Relaxed structures from a DFT study of an O vacancy near the interface of amorphous SiO2 on amorphous InGaZnO4

They can include metastable forms and reference structures, such as a clean host or a free molecule. Learned potentials proposed many of the starting structures, and made any amorphous part.

A reaction's end (Ga20H2In20O149Si35Zn20, charge +2), relaxed in HSE06:
246
Lattice="11 0 0 0 11 0 0 0 26.3236" pbc="T T T"
O 4.788 10.311 0.013
Si 9.323 10.07 0.117
O 7.635 9.961 0.234
O 9.784 0.538 0.427
O 6.736 1.901 0.361
Zn 8.874 2.146 0.506
O 4.677 3.754 0.532
O 1.581 7.503 0.523
Zn 0.452 5.825 0.578
Ga 6.287 0.171 0.713
O 2.2 2.513 0.73
O 2.181 10.454 0.822
In 5.406 5.791 0.879
O 9.543 6.047 1.001
O 6.65 7.451 1.116
O 10.016 9.039 1.193
In 8.608 7.602 1.859
Ga 0.949 8.727 1.913
Zn 3.044 3.874 1.968
O 9.109 3.203 2.123
In 1.937 1.011 2.191
O 1.081 4.737 2.19
O 6.042 10.827 2.489
O 4.349 5.422 2.678
Zn 4.6 9.418 2.711
Ga 10.721 3.607 2.838
O 2.729 8.479 2.861
O 0.026 7.48 3.114
O 0.774 10.284 3.11
O 6.038 2.868 3.217
O 0.508 2.036 3.354
Zn 7.887 2.457 3.352
O 3.513 10.96 3.396
O 3.176 2.561 3.477
O 8.179 8.537 3.671
Ga 5.578 4.539 3.806
Zn 3.684 7.011 3.762
Zn 7.425 10.301 3.816
Zn 0.856 5.885 3.864
In 5.039 1.245 4.017
O 7.044 5.639 3.954
O 8.57 0.851 4.207
Ga 2.237 9.856 4.18
O 5.153 8.263 4.264
O 10.372 4.494 4.5
In 10.646 0.615 4.597
In 9.968 8.103 4.779
Zn 6.853 7.426 4.854
O 2.42 6.151 4.983
Ga 2.559 2.198 5.188
O 6.222 10.963 5.277
In 8.437 4.931 5.358
O 1.731 0.57 5.458
O 4.804 4.625 5.486
O 10.598 9.812 5.625
O 7.296 3.19 5.668
O 2.651 9.019 5.726
O 4.264 1.903 5.947
O 8.626 6.946 5.903
Zn 5.077 9.386 5.953
O 0.192 7.025 6.196
In 7.851 1.207 6.323
O 1.847 3.553 6.3
Zn 10.831 3.559 6.292
Ga 3.162 4.965 6.289
O 10.04 1.748 6.372
Ga 1.921 7.529 6.537
Ga 5.685 3.536 6.755
O 6.207 7.979 6.91
O 9.433 4.691 7.284
In 2.086 10.476 7.3
O 3.199 6.443 7.437
Zn 10.053 10.173 7.386
O 8.191 10.327 7.361
Ga 10.005 6.502 7.528
O 4.281 10.199 7.564
Ga 4.53 1.015 7.686
O 6.17 1.87 7.663
O 3.967 3.918 7.885
O 6.479 4.871 7.896
Zn 5.265 6.655 8.012
Ga 7.5 8.734 7.977
O 1.6 8.598 8.169
O 2.761 1.292 8.289
O 0.344 0.004 8.439
Zn 10.35 1.704 8.43
Ga 2.386 3.078 8.46
O 8.471 2.226 8.61
O 8.807 7.511 8.616
Ga 7.978 4.044 8.724
O 0.565 3.23 8.848
O 0.451 6.133 8.791
In 2.357 7.043 9.443
Ga 6.804 1.557 9.506
O 4.437 7.719 9.489
O 5.048 0.769 9.668
O 6.939 9.227 9.677
Zn 4.899 4.215 9.754
Ga 10.88 4.697 9.754
In 4.823 9.695 9.815
O 9.037 4.985 9.956
Zn 0.834 9.67 9.963
O 6.63 3.334 10.179
O 3.13 3.116 10.269
Ga 8.256 6.688 10.278
O 3.666 5.641 10.548
O 2.737 10.14 10.521
O 6.544 6.256 10.638
In 3.014 1.148 10.744
O 10.289 10.549 10.839
O 7.527 0.792 11.031
O 1.398 8.059 11.092
In 8.365 9.843 11.072
Ga 4.96 6.899 11.286
O 0.692 5.006 11.402
O 9.687 2.615 11.585
Zn 2.58 4.403 11.609
O 9.146 7.605 11.579
Ga 10.561 1.013 11.934
O 4.825 8.764 11.938
O 1.327 1.586 12.096
In 7.637 2.63 12.05
H 7.36 4.942 12.221
In 0.199 6.993 12.399
O 3.846 0.471 12.524
In 2.77 9.205 12.613
Zn 10.749 3.846 12.673
O 5.673 2.591 12.907
H 7.553 4.752 12.934
O 7.609 9.55 12.973
O 4.604 6.313 13.061
O 9.932 0.075 13.474
Si 4.903 1.232 13.461
O 2.905 4.491 13.526
O 2.12 7.176 13.502
Zn 8.513 7.903 13.536
Ga 5.76 9.21 13.548
O 10.214 5.524 13.596
O 10.435 8.429 13.769
O 5.967 0.129 13.93
Si 3.24 6.089 13.88
O 1.374 10.291 13.858
Zn 7.925 0.197 14.064
O 8.277 2.123 14.077
In 1.822 1.493 14.165
O 10.944 2.663 14.184
Si 10.825 9.918 14.224
O 6.585 7.72 14.347
In 4.841 3.892 14.467
O 4.064 9.256 14.512
O 3.954 1.962 14.582
Si 9.549 2.565 15.016
O 6.4 5.04 14.974
Si 9.753 5.482 15.151
O 8.538 6.564 15.258
Si 6.872 6.506 15.381
O 3.591 5.888 15.498
O 9.18 4.042 15.553
O 10.365 10.06 15.78
O 1.665 1.751 16.141
O 10.974 5.839 16.119
Si 4.052 9.609 16.11
O 9.73 1.578 16.271
O 5.39 10.451 16.407
O 7.89 10.848 16.433
O 2.773 10.437 16.609
Si 9.505 0.051 16.72
O 4.375 3.799 16.777
O 6.508 6.952 16.886
Si 3.541 5.225 16.995
O 4.21 8.291 17.006
Si 6.496 0.214 17.248
O 6.171 1.814 17.212
Si 2.346 0.872 17.27
O 2.037 4.954 17.473
Si 0.529 5.561 17.601
Si 4.87 2.589 17.822
Si 5.268 7.39 17.822
O 3.667 1.549 17.95
O 4.378 6.052 18.093
O 9.861 10.771 18.249
O 0.583 7.015 18.293
O 10.588 4.558 18.446
O 1.321 0.658 18.494
O 6.549 10.685 18.768
O 5.89 8.137 19.121
Si 10.871 0.653 19.178
O 5.288 3.258 19.221
O 10.123 2.081 19.259
O 2.62 8.118 19.573
Si 10.364 3.594 19.731
Si 1.183 7.393 19.731
Si 5.941 9.619 19.833
O 4.397 9.94 20.206
O 3.143 4.004 20.464
O 0.207 8.4 20.522
O 0.061 0.017 20.636
O 0.683 3.536 20.641
Si 4.734 3.893 20.601
O 1.394 6.034 20.556
O 9.144 4.125 20.67
O 5.277 5.402 20.821
Si 3.361 8.863 20.808
Si 1.792 4.581 21.1
O 6.751 9.725 21.212
Si 0.62 9.71 21.393
O 2.226 9.67 21.628
O 4.092 7.707 21.694
O 5.106 2.981 21.874
Si 5.019 6.428 22.045
Si 8.873 3.968 22.26
O 6.482 6.951 22.43
O 7.631 2.99 22.522
O 1.901 4.719 22.696
Si 6.834 10.344 22.73
O 6.152 0.809 22.816
O 8.923 8.004 22.835
O 10.94 9.675 22.838
Si 6.182 2.407 22.931
O 10.226 3.463 22.98
O 8.542 5.394 23.002
O 8.426 10.571 23.004
Si 7.864 6.864 23.212
O 4.349 5.572 23.271
Si 9.475 9.422 23.419
O 6.193 9.372 23.826
Si 2.917 5.075 23.883
O 5.796 2.877 24.446
Si 10.604 3.475 24.556
O 2.378 6.363 24.719
O 0.757 2.384 24.84
O 2.984 3.718 24.783
O 7.597 6.911 24.821
O 9.64 9.384 25.015
O 3.006 0.941 25.116
O 2.848 9.102 25.069
O 10.912 4.959 25.175
O 9.159 3.2 25.279
Si 2.271 2.386 25.428
In 8.724 5.279 25.63
In 6.217 8.455 25.615
Si 2.771 7.593 25.698
Si 3.186 10.493 25.876
Si 5.967 3.214 26.023
O 4.325 7.29 26.168
O 6.887 4.553 26.26
